Monoclinic Hg3In3AsP2Se3 from first principles

Hg3In3AsP2Se3 was derived from HgInAsSe (R3m; itself a constructed crystal) by replacing 66.7% of the As by P in an ordered pattern.

The geometry is from r2SCAN (our DFT code, 500 eV cutoff) under symmetry constraints. Values from the hybrid HSE06 (VASP), PBEsol (our DFT code) and the machine-learned potential PET-OMat-S follow a separate relaxation.

Computing times, on virtual CPUs of a shared AMD EPYC server
Method | k-points | One run
r2SCAN (our DFT code) | 4×4×4 | 2.2 min on 1 CPU
PBEsol (our DFT code) | 4×4×4 | 89 s on 1 CPU
r2SCAN+rVV10 (VASP) | 4×4×4 | not given
HSE06 (VASP) | 2×2×2 | not given
PET-OMat-S | n/a | under 1 s on 1 CPU
One run is the wall time to compute the 12-atom cell from scratch, at fixed geometry with those k-points, plus any analysis of its bands, orbitals and charges, which differs between methods. Semilocal runs correct the energies, forces and stresses of HSE06 (VASP) for a coarse k-mesh, and a single run's time leaves them out.

Spin-orbit coupling is left out of the properties listed below, though the crystal holds Hg. The formation energy's elemental references include orthorhombic P. The HSE06 k-mesh is coarse, which can put its gap about 0.1 eV off.

Property | r2SCAN | HSE06 | PBEsol | PET-OMat-S
Band gap (eV) | 0.13 | 0.50 | 0.00 | n/a
Formation energy (eV/atom) | −0.337 | −0.340 | −0.223 | −0.226
Volume per atom (Å³) | 27.91 | 27.84 | 27.41 | 28.97
Bulk modulus (GPa) | n/a | n/a | 57 | 46
Harmonic-mean electron mass (m_e) | n/a | 0.041 | n/a | n/a
Harmonic-mean hole mass (m_e) | n/a | 0.13 | n/a | n/a
Shear modulus (GPa) | n/a | n/a | 21 | 21
Debye temperature from elasticity (K) | n/a | n/a | 199 | 197

The r2SCAN gap is so narrow that the bands may be crossed or inverted.

At 0 K, r2SCAN finds no imaginary vibration at the zone centre.

Monoclinic, Cm (No. 8), with a = 7.395 Å, b = 12.809 Å, c = 7.488 Å, β = 109.2°
P 4b (0.379, 0.1663, 0.636)
As 2a (0.880, 0, 0.637)
Se 4b (0.383, 0.3316, 0.153), 2a (0.387, 0, 0.153)
In 2a (0.503, 0, 0.525), 4b (0.012, 0.1705, 0.525)
Hg 2a (0.001, 0, 0.001), 4b (0.495, 0.1670, 0.986)

In has 1 As at 2.63 to 2.64, 2 P at 2.56 and 1 Se at 2.63 Å.